Relaxed structures: Fm-3m Au(111) on I4/mcm Ta2Si(101)

7 cells of Au(111) on 2 of Ta2Si(101), with [1-21] along [1-1-1]; the film is strained by −0.1% and −4.3% in the plane and +3.0% along its normal. The learned potential PET-MAD placed the film on the substrate, for up to three pairs of terminations. DFT then relaxed up to 6 Å on each side of the interface, with the rest of the substrate held and the rest of the film rigid, and the same atoms of each slab alone.

The interface (Au35Si12Ta24), relaxed in r2SCAN+rVV10:
71
Lattice="5.0281 0 0 -2.5001 9.7333 0 0 0 35.84" pbc="T T F"
Si 0.521 0.438 6.818
Si 1.785 5.304 6.818
Ta -0.788 4.57 6.898
Ta 0.476 9.437 6.898
Ta 1.893 2.671 7.457
Ta -1.871 7.538 7.457
Ta 4.339 2.1 8.6
Ta 0.575 6.966 8.6
Si 0.666 4.367 8.978
Si 1.93 9.234 8.978
Ta 1.887 0.18 9.289
Ta 3.151 5.046 9.289
Ta 1.891 2.678 10.535
Ta -1.873 7.544 10.535
Si -0.616 3.393 10.888
Si 0.648 8.26 10.888
Ta 4.467 0.783 11.258
Ta 0.703 5.65 11.258
Ta 1.89 0.17 12.502
Ta 3.152 5.042 12.512
Si 3.168 2.429 12.848
Si -0.596 7.297 12.857
Ta 0.653 3.131 13.179
Ta 1.917 7.987 13.18
Ta 4.4 0.77 14.474
Ta 0.663 5.645 14.477
Si 1.863 1.467 14.773
Si 3.149 6.335 14.801
Ta 3.222 3.723 15.108
Ta -0.567 8.603 15.124
Ta 0.68 3.085 16.436
Ta 1.887 7.937 16.444
Si 1.971 5.371 16.82
Si 0.614 0.535 16.852
Ta 3.187 1.222 16.93
Ta -0.498 6.086 16.976
Au 3.369 3.68 18.062
Au -0.63 8.605 18.088
Au 0.851 4.292 19.103
Au 4.3 0.129 19.19
Au 1.645 1.659 19.152
Au 1.395 7.126 19.174
Au -1.223 6.12 19.56
Au 2.356 0.296 21.523
Au -0.197 1.654 21.546
Au 2.279 3.063 21.523
Au 2.389 8.602 21.624
Au -0.295 4.406 21.664
Au 2.194 5.803 21.725
Au -0.169 7.297 21.757
Au 0.626 0.259 24.086
Au 3.143 1.65 24.086
Au 0.63 3.04 24.086
Au 3.147 4.431 24.086
Au 0.634 5.821 24.086
Au 3.15 7.212 24.086
Au 0.638 8.602 24.086
Au 3.981 0.264 26.535
Au 1.468 1.654 26.535
Au 3.985 3.045 26.535
Au 1.472 4.435 26.535
Au -1.04 5.826 26.535
Au 1.476 7.216 26.535
Au -1.036 8.607 26.535
Au 2.309 0.263 29.05
Au -0.203 1.654 29.05
Au 2.313 3.044 29.05
Au -0.199 4.435 29.05
Au 2.317 5.825 29.05
Au -0.195 7.216 29.05
Au 2.321 8.606 29.05

The strained slab of Fm-3m Au(111) alone (Au35), relaxed in r2SCAN+rVV10:
35
Lattice="5.0281 0 0 -2.5001 9.7333 0 0 0 23.04" pbc="T T F"
Au 3.92 0.314 6.626
Au 1.407 1.704 6.626
Au 3.924 3.095 6.627
Au 1.412 4.485 6.627
Au -1.1 5.876 6.627
Au 1.416 7.266 6.627
Au -1.096 8.657 6.626
Au 2.261 0.283 9.108
Au -0.251 1.673 9.108
Au 2.265 3.063 9.108
Au -0.248 4.454 9.108
Au 2.268 5.845 9.108
Au -0.243 7.235 9.108
Au 2.273 8.626 9.108
Au 0.605 0.253 11.524
Au 3.121 1.643 11.524
Au 0.609 3.034 11.524
Au 3.125 4.424 11.524
Au 0.613 5.815 11.524
Au 3.129 7.205 11.524
Au 0.617 8.596 11.524
Au 3.959 0.258 13.973
Au 1.447 1.648 13.973
Au 3.963 3.039 13.973
Au 1.451 4.429 13.973
Au -1.061 5.82 13.973
Au 1.455 7.21 13.973
Au -1.057 8.601 13.973
Au 2.288 0.257 16.488
Au -0.224 1.648 16.488
Au 2.292 3.038 16.488
Au -0.22 4.428 16.488
Au 2.296 5.819 16.488
Au -0.216 7.21 16.488
Au 2.3 8.6 16.488
